Relaxed structures: I4/mmm Ba3In2O6(001) on Fm-3m SnTe(100)

5 cells of Ba3In2O6(001) on 4 of SnTe(100), with [120] along [011]; the film is strained by −4.4% and −4.4% in the plane and +3.7% along its normal. The learned potential PET-MAD placed the film on the substrate, for up to three pairs of terminations. DFT then relaxed up to 6 Å on each side of the interface, with the rest of the substrate held and the rest of the film rigid, and the same atoms of each slab alone.

The interface (45 Ba, 30 In, 90 O, 28 Sn and 28 Te atoms), relaxed in r2SCAN+rVV10:
221
Lattice="8.9622 0 0 0 8.9622 0 0 0 67.2" pbc="T T F"
Te 2.231 2.232 6.891
Te 6.712 2.232 6.891
Te 2.231 6.713 6.891
Te 6.712 6.713 6.891
Sn 0 0.02 6.995
Sn 4.481 0.02 6.995
Sn 0 4.501 6.995
Sn 4.481 4.501 6.995
Sn 2.232 2.244 9.913
Sn 6.713 2.244 9.913
Sn 2.232 6.725 9.913
Sn 6.713 6.725 9.913
Te 4.465 4.472 9.978
Te 8.946 4.472 9.978
Te 4.465 8.953 9.978
Te 8.946 8.953 9.978
Sn 0 0 13.212
Sn 4.481 0 13.212
Te 2.24 2.24 13.212
Te 6.722 2.24 13.212
Sn 0 4.481 13.212
Sn 4.481 4.481 13.212
Te 2.24 6.722 13.212
Te 6.722 6.722 13.212
Te 0 0 16.381
Te 4.481 0 16.381
Sn 2.24 2.24 16.381
Sn 6.722 2.24 16.381
Te 0 4.481 16.381
Te 4.481 4.481 16.381
Sn 2.24 6.722 16.381
Sn 6.722 6.722 16.381
Sn 0 0 19.549
Sn 4.481 0 19.549
Te 2.24 2.24 19.549
Te 6.722 2.24 19.549
Sn 0 4.481 19.549
Sn 4.481 4.481 19.549
Te 2.24 6.722 19.549
Te 6.722 6.722 19.549
Sn 2.216 2.329 22.642
Te 0.009 4.485 22.726
Te 4.477 4.466 22.728
Sn 2.271 6.626 22.657
Te 8.95 8.95 22.748
Sn 6.76 2.317 22.787
Sn 6.688 6.637 22.785
Te 4.498 8.961 22.758
Sn 0.011 0.114 25.665
Te 2.203 2.183 25.691
Te 2.292 6.755 25.717
Sn 4.497 8.811 25.681
Te 6.781 2.231 25.929
Te 6.677 6.708 25.933
Sn 0.1 3.95 26.638
Sn 4.408 4.955 26.618
O 0.17 3.372 28.745
O 4.348 5.461 28.744
Ba 3.12 2.399 28.969
Ba 1.397 6.451 29.017
O 5.607 1.68 29.214
O 7.854 7.143 29.223
O 2.218 8.927 29.23
Ba 8.344 0.835 29.294
Ba 6.743 4.427 29.301
Ba 5.101 8.002 29.338
O 2.262 4.405 30.39
In 0.487 3.557 30.96
In 4.029 5.269 30.96
In 5.703 1.765 31.267
In 7.766 7.077 31.276
In 2.243 8.918 31.29
O 7.56 2.721 31.356
O 5.908 6.12 31.386
O 3.151 7.001 31.634
O 6.732 8.901 31.61
O 1.348 1.852 31.715
O 4.794 3.574 31.871
O 8.691 5.264 31.858
O 4.017 0.768 31.973
O 0.493 8.065 31.987
Ba 8.484 0.918 33.505
Ba 6.742 4.418 33.497
Ba 4.981 7.92 33.501
Ba 3.116 2.606 33.607
Ba 1.403 6.231 33.6
O 4.051 0.833 35.397
O 1.36 1.731 35.397
O 7.636 2.626 35.397
O 4.944 3.523 35.397
O 2.259 4.418 35.397
O 8.529 5.315 35.397
O 5.844 6.211 35.397
O 3.152 7.108 35.397
O 0.466 8.003 35.397
O 6.737 8.9 35.397
In 5.843 1.731 35.863
In 0.465 3.523 35.863
In 4.05 5.316 35.863
In 7.635 7.108 35.863
In 2.258 8.901 35.863
Ba 8.531 0.835 37.657
Ba 3.154 2.627 37.657
Ba 6.739 4.42 37.657
Ba 1.361 6.212 37.657
Ba 4.946 8.005 37.657
O 5.841 1.731 37.982
O 0.463 3.523 37.982
O 4.048 5.316 37.982
O 7.633 7.108 37.982
O 2.256 8.9 37.982
O 8.53 0.834 40.275
O 3.153 2.626 40.275
O 6.738 4.419 40.275
O 1.361 6.211 40.275
O 4.945 8.003 40.275
Ba 5.843 1.731 40.6
Ba 0.466 3.523 40.6
Ba 4.051 5.316 40.6
Ba 7.636 7.108 40.6
Ba 2.259 8.9 40.6
In 8.531 0.834 42.393
In 3.153 2.627 42.393
In 6.738 4.419 42.393
In 1.361 6.212 42.393
In 4.946 8.004 42.393
O 4.049 0.834 42.86
O 1.362 1.73 42.86
O 7.634 2.627 42.86
O 4.947 3.522 42.86
O 2.257 4.419 42.86
O 8.532 5.315 42.86
O 5.842 6.211 42.86
O 3.154 7.107 42.86
O 0.464 8.004 42.86
O 6.739 8.9 42.86
Ba 5.842 1.73 44.713
Ba 0.465 3.523 44.713
Ba 4.05 5.315 44.713
Ba 7.634 7.108 44.713
Ba 2.257 8.9 44.713
O 4.048 0.834 46.568
O 1.363 1.73 46.568
O 7.633 2.627 46.568
O 4.947 3.522 46.568
O 2.256 4.419 46.568
O 8.532 5.314 46.568
O 5.841 6.212 46.568
O 3.155 7.107 46.568
O 0.463 8.004 46.568
O 6.74 8.899 46.568
In 8.531 0.835 47.034
In 3.154 2.627 47.034
In 6.739 4.42 47.034
In 1.361 6.212 47.034
In 4.946 8.005 47.034
Ba 5.843 1.731 48.828
Ba 0.465 3.523 48.828
Ba 4.05 5.316 48.828
Ba 7.635 7.108 48.828
Ba 2.258 8.901 48.828
O 8.529 0.835 49.153
O 3.152 2.627 49.153
O 6.737 4.419 49.153
O 1.36 6.212 49.153
O 4.944 8.004 49.153
O 5.842 1.73 51.446
O 0.464 3.522 51.446
O 4.049 5.315 51.446
O 7.634 7.107 51.446
O 2.257 8.9 51.446
Ba 8.532 0.835 51.77
Ba 3.155 2.627 51.77
Ba 6.74 4.419 51.77
Ba 1.362 6.212 51.77
Ba 4.947 8.004 51.77
In 5.842 1.731 53.564
In 0.465 3.523 53.564
In 4.05 5.316 53.564
In 7.635 7.108 53.564
In 2.257 8.9 53.564
O 4.051 0.834 54.031
O 1.361 1.73 54.031
O 7.635 2.626 54.031
O 4.945 3.523 54.031
O 2.258 4.419 54.031
O 8.53 5.315 54.031
O 5.843 6.211 54.031
O 3.153 7.108 54.031
O 0.466 8.003 54.031
O 6.738 8.9 54.031
Ba 8.53 0.833 55.888
Ba 3.153 2.625 55.888
Ba 6.738 4.418 55.888
Ba 1.361 6.21 55.888
Ba 4.945 8.002 55.888
O 4.052 0.834 57.745
O 1.36 1.73 57.74
O 7.636 2.626 57.745
O 4.944 3.522 57.74
O 2.259 4.418 57.745
O 8.529 5.314 57.74
O 5.844 6.211 57.745
O 3.152 7.107 57.74
O 0.467 8.003 57.745
O 6.737 8.899 57.74
In 5.844 1.731 58.212
In 0.466 3.523 58.212
In 4.051 5.316 58.212
In 7.636 7.108 58.212
In 2.259 8.901 58.212
Ba 8.535 0.832 60.014
Ba 3.157 2.624 60.014
Ba 6.742 4.416 60.014
Ba 1.365 6.209 60.014
Ba 4.95 8.001 60.014
O 5.842 1.732 60.303
O 0.465 3.525 60.303
O 4.05 5.317 60.303
O 7.635 7.109 60.303
O 2.257 8.902 60.303

The strained slab of I4/mmm Ba3In2O6(001) alone (45 Ba, 30 In and 90 O atoms), relaxed in r2SCAN+rVV10:
165
Lattice="8.9622 0 0 0 8.9622 0 0 0 44.8" pbc="T T F"
O 5.844 1.727 6.811
O 0.467 3.519 6.811
O 4.052 5.312 6.811
O 7.637 7.104 6.811
O 2.259 8.896 6.811
Ba 8.536 0.831 7.099
Ba 3.158 2.623 7.099
Ba 6.743 4.416 7.099
Ba 1.366 6.208 7.099
Ba 4.951 8.001 7.099
In 5.846 1.728 8.902
In 0.469 3.521 8.902
In 4.053 5.313 8.902
In 7.638 7.105 8.902
In 2.261 8.898 8.902
O 4.054 0.83 9.372
O 1.363 1.727 9.373
O 7.639 2.622 9.372
O 4.947 3.519 9.373
O 2.262 4.414 9.372
O 8.532 5.311 9.373
O 5.847 6.207 9.372
O 3.155 7.104 9.373
O 0.47 7.999 9.372
O 6.74 8.896 9.373
Ba 8.533 0.831 11.226
Ba 3.156 2.623 11.226
Ba 6.74 4.415 11.226
Ba 1.363 6.208 11.226
Ba 4.948 8 11.226
O 4.053 0.83 13.083
O 1.361 1.728 13.084
O 7.638 2.623 13.083
O 4.946 3.52 13.084
O 2.261 4.415 13.083
O 8.531 5.312 13.084
O 5.846 6.208 13.083
O 3.154 7.105 13.084
O 0.468 8 13.083
O 6.739 8.897 13.084
In 5.844 1.728 13.55
In 0.467 3.521 13.55
In 4.052 5.313 13.55
In 7.637 7.105 13.55
In 2.259 8.898 13.55
Ba 8.533 0.832 15.343
Ba 3.156 2.624 15.343
Ba 6.741 4.417 15.343
Ba 1.363 6.209 15.343
Ba 4.948 8.002 15.343
O 5.843 1.728 15.668
O 0.465 3.52 15.668
O 4.05 5.313 15.668
O 7.635 7.105 15.668
O 2.258 8.898 15.668
O 8.532 0.831 17.961
O 3.155 2.623 17.961
O 6.74 4.416 17.961
O 1.362 6.208 17.961
O 4.947 8 17.961
Ba 5.845 1.728 18.286
Ba 0.468 3.52 18.286
Ba 4.053 5.313 18.286
Ba 7.638 7.105 18.286
Ba 2.26 8.898 18.286
In 8.533 0.832 20.079
In 3.155 2.624 20.079
In 6.74 4.416 20.079
In 1.363 6.209 20.079
In 4.948 8.001 20.079
O 4.051 0.831 20.546
O 1.364 1.727 20.546
O 7.636 2.624 20.546
O 4.949 3.519 20.546
O 2.259 4.416 20.546
O 8.534 5.312 20.546
O 5.843 6.208 20.546
O 3.156 7.104 20.546
O 0.466 8.001 20.546
O 6.741 8.897 20.546
Ba 5.844 1.727 22.399
Ba 0.467 3.52 22.399
Ba 4.051 5.312 22.399
Ba 7.636 7.105 22.399
Ba 2.259 8.897 22.399
O 4.05 0.831 24.255
O 1.364 1.726 24.254
O 7.635 2.624 24.255
O 4.949 3.519 24.254
O 2.258 4.416 24.255
O 8.534 5.311 24.254
O 5.843 6.209 24.255
O 3.157 7.104 24.254
O 0.465 8.001 24.255
O 6.742 8.896 24.254
In 8.533 0.832 24.721
In 3.156 2.624 24.721
In 6.741 4.417 24.721
In 1.363 6.209 24.721
In 4.948 8.002 24.721
Ba 5.844 1.728 26.514
Ba 0.467 3.521 26.514
Ba 4.052 5.313 26.514
Ba 7.637 7.105 26.514
Ba 2.259 8.898 26.514
O 8.531 0.832 26.839
O 3.154 2.624 26.839
O 6.739 4.416 26.839
O 1.361 6.209 26.839
O 4.946 8.001 26.839
O 5.843 1.727 29.132
O 0.466 3.519 29.132
O 4.051 5.312 29.132
O 7.636 7.104 29.132
O 2.259 8.897 29.132
Ba 8.534 0.832 29.457
Ba 3.157 2.624 29.457
Ba 6.742 4.416 29.457
Ba 1.364 6.209 29.457
Ba 4.949 8.001 29.457
In 5.844 1.728 31.25
In 0.467 3.52 31.25
In 4.052 5.313 31.25
In 7.636 7.105 31.25
In 2.259 8.898 31.25
O 4.053 0.831 31.717
O 1.362 1.727 31.717
O 7.637 2.623 31.717
O 4.947 3.52 31.717
O 2.26 4.416 31.717
O 8.532 5.312 31.717
O 5.845 6.208 31.717
O 3.155 7.105 31.717
O 0.468 8 31.717
O 6.74 8.897 31.717
Ba 8.532 0.83 33.574
Ba 3.155 2.622 33.574
Ba 6.74 4.415 33.574
Ba 1.362 6.207 33.574
Ba 4.947 7.999 33.574
O 4.053 0.831 35.431
O 1.361 1.726 35.426
O 7.638 2.623 35.431
O 4.946 3.519 35.426
O 2.261 4.415 35.431
O 8.531 5.311 35.426
O 5.846 6.208 35.431
O 3.154 7.104 35.426
O 0.469 8 35.431
O 6.739 8.896 35.426
In 5.846 1.728 35.898
In 0.468 3.521 35.898
In 4.053 5.313 35.898
In 7.638 7.105 35.898
In 2.261 8.898 35.898
Ba 8.537 0.829 37.7
Ba 3.159 2.621 37.7
Ba 6.744 4.413 37.7
Ba 1.367 6.206 37.7
Ba 4.952 7.998 37.7
O 5.844 1.729 37.989
O 0.467 3.522 37.989
O 4.052 5.314 37.989
O 7.637 7.106 37.989
O 2.259 8.899 37.989
